Relaxed crystal structures

AgCuO (Cmme), relaxed in r2SCAN+U:
{"group": "Cmme", "cell": {"a": 7.474, "b": 6.007, "c": 4.048}, "sites": [["Cu", "4c", 0, 0, 0], ["Ag", "4f", 0.25, 0.25, 0.5], ["O", "4g", 0, 0.25, 0.2565]]}

AgCu3O2 (I4132), relaxed in r2SCAN+U:
{"group": "I4_132", "cell": {"a": 8.791}, "sites": [["Ag", "8a", 0.125, 0.125, 0.125], ["Cu", "24h", 0.125, 0.3872, 0.8628], ["O", "16e", 0.9884, 0.9884, 0.9884]]}

AgCu3O2 (Cmce), relaxed in r2SCAN+U:
{"group": "Cmce", "cell": {"a": 5.813, "b": 6.813, "c": 8.583}, "sites": [["Ag", "4a", 0, 0, 0], ["Cu", "4b", 0.5, 0, 0], ["Cu", "8e", 0.25, 0.2873, 0.25], ["O", "8f", 0, 0.2771, 0.12]]}

Cu2HgO2 (P41212), relaxed in r2SCAN+U:
{"group": "P4_12_12", "cell": {"a": 5.906, "c": 7.925}, "sites": [["Hg", "4a", 0.292, 0.292, 0], ["Cu", "8b", 0.5058, 0.2558, 0.3793], ["O", "8b", 0.2569, 0.354, 0.2551]]}

Cu2HgO2 (P41212), relaxed in HSE06:
{"group": "P4_12_12", "cell": {"a": 6.109, "c": 7.879}, "sites": [["Hg", "4a", 0.2708, 0.2708, 0], ["Cu", "8b", 0.5016, 0.2518, 0.3766], ["O", "8b", 0.2524, 0.3203, 0.2541]]}

Cu3AuO2 (I4132), relaxed in r2SCAN+U:
{"group": "I4_132", "cell": {"a": 8.777}, "sites": [["Au", "8a", 0.125, 0.125, 0.125], ["Cu", "24h", 0.125, 0.3856, 0.8644], ["O", "16e", 0.9908, 0.9908, 0.9908]]}
